Relaxed surfaces of CrPt9Co4Fe2 (P4/mmm)

Miller indices refer to the conventional cell with roughly a = 3.9 Å, c = 15.0 Å. A slab's termination, or an adsorbate's site, needn't be the most stable one. Unless it was free, the lattice is the bulk crystal's, which may come from another functional.

A (114) slab with H added as an adsorbate (16 Co, 4 Cr, 8 Fe, 1 H and 36 Pt atoms, net moment 54.4 μB), relaxed in RPBE with the first 32 atoms held:
65
Lattice="5.493 0 0 0 18.7852 0 0 0 21.1187" pbc="T T F"
Pt 1.388 9.906 5.911
Pt 4.105 9.906 5.911
Pt 2.746 12.322 5.912
Pt 1.373 0.651 5.99
Pt 4.12 0.651 5.99
Fe 0 2.943 6.033
Fe 2.746 2.941 6.028
Pt 1.375 5.322 6.001
Pt 4.118 5.322 6.001
Co 2.746 7.569 6.039
Cr 0 12.336 5.961
Pt 1.37 14.805 6.008
Pt 4.123 14.805 6.008
Co 0 7.579 6.06
Co 0 17.032 6.116
Co 2.746 17.045 6.117
Co 0 6.01 8.142
Co 2.746 6.022 8.149
Cr 2.746 10.768 8.128
Fe 0 1.335 8.163
Fe 2.746 1.333 8.162
Pt 1.374 3.689 8.209
Pt 4.119 3.689 8.209
Pt 1.372 8.296 8.159
Pt 4.121 8.296 8.159
Pt 0 10.742 8.201
Co 0 15.476 8.158
Co 2.746 15.465 8.179
Pt 1.373 17.788 8.227
Pt 4.12 17.788 8.227
Pt 1.376 13.207 8.279
Pt 4.117 13.207 8.279
Pt 1.372 6.691 10.339
Pt 4.121 6.691 10.339
Pt 1.373 2.11 10.392
Pt 4.12 2.11 10.392
Co 0 4.431 10.437
Pt 2.746 9.152 10.448
Pt 1.373 16.207 10.408
Pt 4.12 16.207 10.408
Co 2.746 4.42 10.46
Cr 0 9.128 10.493
Pt 1.374 11.589 10.456
Pt 4.119 11.589 10.456
Co 0 13.864 10.476
Co 2.746 13.881 10.479
Fe 0 18.565 10.457
Fe 2.746 18.562 10.456
Co 0 2.843 12.502
Co 2.746 2.856 12.503
Pt 1.374 0.458 12.629
Pt 4.119 0.458 12.629
Pt 1.377 5.077 12.61
Pt 4.116 5.077 12.61
Co 2.746 12.333 12.551
Co 0 12.355 12.571
Pt 1.374 14.584 12.618
Pt 4.119 14.584 12.618
Fe 0 16.955 12.595
Fe 2.746 16.955 12.59
Pt 0 7.542 12.696
Cr 2.746 7.53 12.656
Pt 1.384 9.977 12.758
Pt 4.109 9.977 12.758
H 0 10.315 13.813

A (114) slab with H added as an adsorbate (16 Co, 4 Cr, 8 Fe, 1 H and 36 Pt atoms, net moment 54.5 μB), relaxed in RPBE with the first 32 atoms held:
65
Lattice="5.493 0 0 0 18.7852 0 0 0 21.1187" pbc="T T F"
Pt 1.388 9.906 5.911
Pt 4.105 9.906 5.911
Pt 2.746 12.322 5.912
Pt 1.373 0.651 5.99
Pt 4.12 0.651 5.99
Fe 0 2.943 6.033
Fe 2.746 2.941 6.028
Pt 1.375 5.322 6.001
Pt 4.118 5.322 6.001
Co 2.746 7.569 6.039
Cr 0 12.336 5.961
Pt 1.37 14.805 6.008
Pt 4.123 14.805 6.008
Co 0 7.579 6.06
Co 0 17.032 6.116
Co 2.746 17.045 6.117
Co 0 6.01 8.142
Co 2.746 6.022 8.149
Cr 2.746 10.768 8.128
Fe 0 1.335 8.163
Fe 2.746 1.333 8.162
Pt 1.374 3.689 8.209
Pt 4.119 3.689 8.209
Pt 1.372 8.296 8.159
Pt 4.121 8.296 8.159
Pt 0 10.742 8.201
Co 0 15.476 8.158
Co 2.746 15.465 8.179
Pt 1.373 17.788 8.227
Pt 4.12 17.788 8.227
Pt 1.376 13.207 8.279
Pt 4.117 13.207 8.279
Pt 1.372 6.691 10.338
Pt 4.123 6.692 10.338
Pt 1.374 2.105 10.41
Pt 4.119 2.112 10.389
Co 0.002 4.434 10.444
Pt 2.746 9.155 10.418
Pt 1.371 16.215 10.416
Pt 4.118 16.227 10.428
Fe 2.747 18.572 10.446
Fe 5.492 18.574 10.446
Co 2.746 4.424 10.466
Cr 0.001 9.127 10.491
Pt 1.375 11.603 10.459
Pt 4.119 11.599 10.455
Co 2.75 13.89 10.471
Co 5.49 13.877 10.463
Co 2.758 2.878 12.502
Co 5.481 2.867 12.501
Pt 4.119 0.467 12.611
Pt 1.379 5.098 12.614
Pt 4.118 5.099 12.612
Co 2.759 12.309 12.557
Co 5.481 12.318 12.578
Pt 1.373 14.548 12.608
Pt 4.121 14.568 12.619
Fe 2.759 16.93 12.608
Fe 5.478 16.932 12.611
Pt 1.372 0.498 12.661
Pt 0.001 7.575 12.707
Cr 2.746 7.56 12.658
Pt 1.359 9.988 12.705
Pt 4.135 9.985 12.705
H 1.373 17.883 13.65

A (114) slab with H added as an adsorbate (16 Co, 4 Cr, 8 Fe, 1 H and 36 Pt atoms, net moment 54.5 μB), relaxed in RPBE with the first 32 atoms held:
65
Lattice="5.493 0 0 0 18.7852 0 0 0 21.1187" pbc="T T F"
Pt 1.388 9.906 5.911
Pt 4.105 9.906 5.911
Pt 2.746 12.322 5.912
Pt 1.373 0.651 5.99
Pt 4.12 0.651 5.99
Fe 0 2.943 6.033
Fe 2.746 2.941 6.028
Pt 1.375 5.322 6.001
Pt 4.118 5.322 6.001
Co 2.746 7.569 6.039
Cr 0 12.336 5.961
Pt 1.37 14.805 6.008
Pt 4.123 14.805 6.008
Co 0 7.579 6.06
Co 0 17.032 6.116
Co 2.746 17.045 6.117
Co 0 6.01 8.142
Co 2.746 6.022 8.149
Cr 2.746 10.768 8.128
Fe 0 1.335 8.163
Fe 2.746 1.333 8.162
Pt 1.374 3.689 8.209
Pt 4.119 3.689 8.209
Pt 1.372 8.296 8.159
Pt 4.121 8.296 8.159
Pt 0 10.742 8.201
Co 0 15.476 8.158
Co 2.746 15.465 8.179
Pt 1.373 17.788 8.227
Pt 4.12 17.788 8.227
Pt 1.376 13.207 8.279
Pt 4.117 13.207 8.279
Pt 1.372 6.691 10.339
Pt 4.123 6.69 10.337
Pt 1.374 2.113 10.394
Pt 4.12 2.113 10.393
Co 0.001 4.434 10.441
Pt 2.753 9.157 10.413
Pt 1.373 16.209 10.422
Pt 4.121 16.212 10.41
Co 2.747 4.423 10.464
Cr 0.004 9.126 10.488
Pt 1.383 11.602 10.459
Pt 4.126 11.612 10.472
Co 0 13.881 10.461
Co 2.755 13.891 10.468
Fe 0.001 18.569 10.456
Fe 2.747 18.568 10.455
Co 0 2.852 12.503
Co 2.748 2.864 12.504
Pt 1.375 0.466 12.63
Pt 4.121 0.467 12.629
Pt 1.377 5.089 12.612
Pt 4.117 5.09 12.613
Co 2.76 12.297 12.583
Co 5.492 12.302 12.604
Pt 1.378 14.608 12.642
Pt 4.126 14.583 12.609
Fe 2.753 16.963 12.586
Fe 5.492 16.965 12.588
Cr 2.747 7.55 12.656
Pt 5.488 7.563 12.708
Pt 1.368 9.955 12.697
Pt 4.141 9.977 12.702
H 1.396 13.117 13.566

A (114) slab with OH added as an adsorbate (16 Co, 4 Cr, 8 Fe, 1 H, 1 O and 36 Pt atoms, net moment 55 μB), relaxed in RPBE with the first 32 atoms held:
66
Lattice="5.493 0 0 0 18.7852 0 0 0 21.1187" pbc="T T F"
Pt 1.388 9.906 5.911
Pt 4.105 9.906 5.911
Pt 2.746 12.322 5.912
Pt 1.373 0.651 5.99
Pt 4.12 0.651 5.99
Fe 0 2.943 6.033
Fe 2.746 2.941 6.028
Pt 1.375 5.322 6.001
Pt 4.118 5.322 6.001
Co 2.746 7.569 6.039
Cr 0 12.336 5.961
Pt 1.37 14.805 6.008
Pt 4.123 14.805 6.008
Co 0 7.579 6.06
Co 0 17.032 6.116
Co 2.746 17.045 6.117
Co 0 6.01 8.142
Co 2.746 6.022 8.149
Cr 2.746 10.768 8.128
Fe 0 1.335 8.163
Fe 2.746 1.333 8.162
Pt 1.374 3.689 8.209
Pt 4.119 3.689 8.209
Pt 1.372 8.296 8.159
Pt 4.121 8.296 8.159
Pt 0 10.742 8.201
Co 0 15.476 8.158
Co 2.746 15.465 8.179
Pt 1.373 17.788 8.227
Pt 4.12 17.788 8.227
Pt 1.376 13.207 8.279
Pt 4.117 13.207 8.279
Pt 1.372 6.69 10.336
Pt 4.123 6.695 10.336
Pt 1.375 2.109 10.402
Pt 4.12 2.108 10.375
Co 5.489 4.439 10.438
Pt 2.744 9.15 10.417
Pt 4.12 11.586 10.445
Co 5.491 13.877 10.443
Pt 4.12 16.226 10.444
Co 2.753 4.43 10.46
Cr 0.003 9.121 10.49
Pt 1.376 11.595 10.459
Co 2.75 13.891 10.452
Pt 1.373 16.224 10.454
Fe 0.008 18.567 10.453
Fe 2.74 18.564 10.452
Co 2.785 2.902 12.495
Co 5.455 2.89 12.496
Pt 4.12 0.498 12.599
Pt 1.375 0.625 12.634
Pt 1.38 5.105 12.611
Pt 4.119 5.116 12.613
Co 2.79 12.264 12.558
Co 5.45 12.273 12.58
Pt 1.373 14.457 12.58
Pt 4.122 14.513 12.611
Cr 2.743 7.554 12.658
Pt 5.492 7.569 12.712
Pt 1.36 9.971 12.707
Pt 4.134 9.963 12.709
Fe 2.831 16.895 12.683
Fe 5.407 16.901 12.695
O 1.378 17.412 14.019
H 1.394 17.572 14.977

A (114) slab with OH added as an adsorbate (16 Co, 4 Cr, 8 Fe, 1 H, 1 O and 36 Pt atoms, net moment 55 μB), relaxed in RPBE with the first 32 atoms held:
66
Lattice="5.493 0 0 0 18.7852 0 0 0 21.1187" pbc="T T F"
Pt 1.388 9.906 5.911
Pt 4.105 9.906 5.911
Pt 2.746 12.322 5.912
Pt 1.373 0.651 5.99
Pt 4.12 0.651 5.99
Fe 0 2.943 6.033
Fe 2.746 2.941 6.028
Pt 1.375 5.322 6.001
Pt 4.118 5.322 6.001
Co 2.746 7.569 6.039
Cr 0 12.336 5.961
Pt 1.37 14.805 6.008
Pt 4.123 14.805 6.008
Co 0 7.579 6.06
Co 0 17.032 6.116
Co 2.746 17.045 6.117
Co 0 6.01 8.142
Co 2.746 6.022 8.149
Cr 2.746 10.768 8.128
Fe 0 1.335 8.163
Fe 2.746 1.333 8.162
Pt 1.374 3.689 8.209
Pt 4.119 3.689 8.209
Pt 1.372 8.296 8.159
Pt 4.121 8.296 8.159
Pt 0 10.742 8.201
Co 0 15.476 8.158
Co 2.746 15.465 8.179
Pt 1.373 17.788 8.227
Pt 4.12 17.788 8.227
Pt 1.376 13.207 8.279
Pt 4.117 13.207 8.279
Pt 1.371 6.692 10.337
Pt 4.123 6.7 10.338
Pt 1.374 2.129 10.381
Pt 4.119 2.11 10.379
Co 5.483 4.444 10.438
Pt 2.742 9.154 10.416
Pt 4.118 11.589 10.441
Co 2.762 13.909 10.44
Co 5.479 13.895 10.433
Fe 0.01 18.58 10.435
Fe 2.737 18.577 10.434
Co 2.758 4.434 10.461
Cr 0.003 9.125 10.491
Pt 1.375 11.605 10.462
Pt 1.372 16.231 10.464
Pt 4.119 16.269 10.488
Co 2.781 2.885 12.497
Co 5.457 2.873 12.497
Pt 4.12 0.457 12.599
Pt 1.376 0.593 12.584
Pt 1.378 5.092 12.609
Pt 4.117 5.108 12.615
Co 2.799 12.259 12.557
Co 5.436 12.269 12.579
Pt 1.371 14.433 12.558
Pt 4.12 14.524 12.607
Cr 2.742 7.548 12.658
Pt 0 7.562 12.712
Pt 1.358 9.971 12.705
Pt 4.133 9.956 12.707
Fe 2.751 16.905 12.762
Fe 5.486 16.91 12.768
O 1.372 16.986 14.243
H 1.374 17.721 14.881

A (114) slab with OH added as an adsorbate (16 Co, 4 Cr, 8 Fe, 1 H, 1 O and 36 Pt atoms, net moment 55.4 μB), relaxed in RPBE with the first 32 atoms held:
66
Lattice="5.493 0 0 0 18.7852 0 0 0 21.1187" pbc="T T F"
Pt 1.388 9.906 5.911
Pt 4.105 9.906 5.911
Pt 2.746 12.322 5.912
Pt 1.373 0.651 5.99
Pt 4.12 0.651 5.99
Fe 0 2.943 6.033
Fe 2.746 2.941 6.028
Pt 1.375 5.322 6.001
Pt 4.118 5.322 6.001
Co 2.746 7.569 6.039
Cr 0 12.336 5.961
Pt 1.37 14.805 6.008
Pt 4.123 14.805 6.008
Co 0 7.579 6.06
Co 0 17.032 6.116
Co 2.746 17.045 6.117
Co 0 6.01 8.142
Co 2.746 6.022 8.149
Cr 2.746 10.768 8.128
Fe 0 1.335 8.163
Fe 2.746 1.333 8.162
Pt 1.374 3.689 8.209
Pt 4.119 3.689 8.209
Pt 1.372 8.296 8.159
Pt 4.121 8.296 8.159
Pt 0 10.742 8.201
Co 0 15.476 8.158
Co 2.746 15.465 8.179
Pt 1.373 17.788 8.227
Pt 4.12 17.788 8.227
Pt 1.376 13.207 8.279
Pt 4.117 13.207 8.279
Pt 1.377 6.696 10.347
Pt 4.12 6.695 10.345
Pt 1.373 2.111 10.391
Pt 4.12 2.111 10.391
Co 0.001 4.44 10.433
Co 2.747 4.431 10.445
Pt 1.372 16.213 10.411
Pt 4.12 16.212 10.411
Cr 0.001 9.135 10.471
Pt 2.748 9.128 10.453
Pt 1.376 11.601 10.45
Pt 4.116 11.601 10.452
Co 0 13.88 10.466
Co 2.746 13.892 10.476
Fe 0 18.569 10.458
Fe 2.746 18.567 10.458
Co 0 2.855 12.503
Co 2.745 2.857 12.502
Pt 1.374 0.462 12.631
Pt 4.119 0.462 12.631
Pt 1.376 5.082 12.592
Pt 4.116 5.079 12.592
Co 2.743 12.328 12.552
Co 5.491 12.329 12.576
Pt 1.371 14.58 12.616
Pt 4.12 14.579 12.616
Fe 2.746 16.955 12.591
Fe 5.492 16.957 12.595
Pt 5.486 7.585 12.652
Pt 1.352 10.011 12.688
Pt 4.136 10.012 12.691
Cr 2.727 7.569 12.931
O 2.728 7.526 14.741
H 1.848 7.664 15.138

A (114) slab (16 Co, 4 Cr, 8 Fe and 36 Pt atoms, net moment 54.6 μB), relaxed in RPBE with the first 32 atoms held:
64
Lattice="5.493 0 0 0 18.7852 0 0 0 21.1187" pbc="T T F"
Pt 1.388 9.906 5.911
Pt 4.105 9.906 5.911
Pt 2.746 12.322 5.912
Pt 1.373 0.651 5.99
Pt 4.12 0.651 5.99
Fe 0 2.943 6.033
Fe 2.746 2.941 6.028
Pt 1.375 5.322 6.001
Pt 4.118 5.322 6.001
Co 2.746 7.569 6.039
Cr 0 12.336 5.961
Pt 1.37 14.805 6.008
Pt 4.123 14.805 6.008
Co 0 7.579 6.06
Co 0 17.032 6.116
Co 2.746 17.045 6.117
Co 0 6.01 8.142
Co 2.746 6.022 8.149
Cr 2.746 10.768 8.128
Fe 0 1.335 8.163
Fe 2.746 1.333 8.162
Pt 1.374 3.689 8.209
Pt 4.119 3.689 8.209
Pt 1.372 8.296 8.159
Pt 4.121 8.296 8.159
Pt 0 10.742 8.201
Co 0 15.476 8.158
Co 2.746 15.465 8.179
Pt 1.373 17.788 8.227
Pt 4.12 17.788 8.227
Pt 1.376 13.207 8.279
Pt 4.117 13.207 8.279
Pt 1.371 6.691 10.339
Pt 4.122 6.692 10.339
Pt 1.373 2.113 10.394
Pt 4.119 2.112 10.394
Co 5.492 4.435 10.442
Pt 2.746 9.155 10.418
Pt 1.373 16.213 10.413
Pt 4.12 16.213 10.412
Co 2.747 4.424 10.465
Cr 0 9.127 10.491
Pt 1.374 11.602 10.459
Pt 4.118 11.602 10.458
Co 0 13.878 10.469
Co 2.746 13.89 10.477
Fe 0 18.57 10.455
Fe 2.746 18.568 10.455
Co 0 2.852 12.502
Co 2.746 2.864 12.504
Pt 1.373 0.461 12.629
Pt 4.119 0.457 12.629
Pt 1.376 5.092 12.613
Pt 4.116 5.092 12.613
Co 2.748 12.317 12.558
Co 5.491 12.326 12.579
Pt 1.372 14.574 12.618
Pt 4.12 14.576 12.618
Fe 0 16.952 12.596
Fe 2.746 16.951 12.591
Pt 0 7.574 12.707
Cr 2.746 7.559 12.658
Pt 1.358 9.99 12.705
Pt 4.134 9.989 12.705
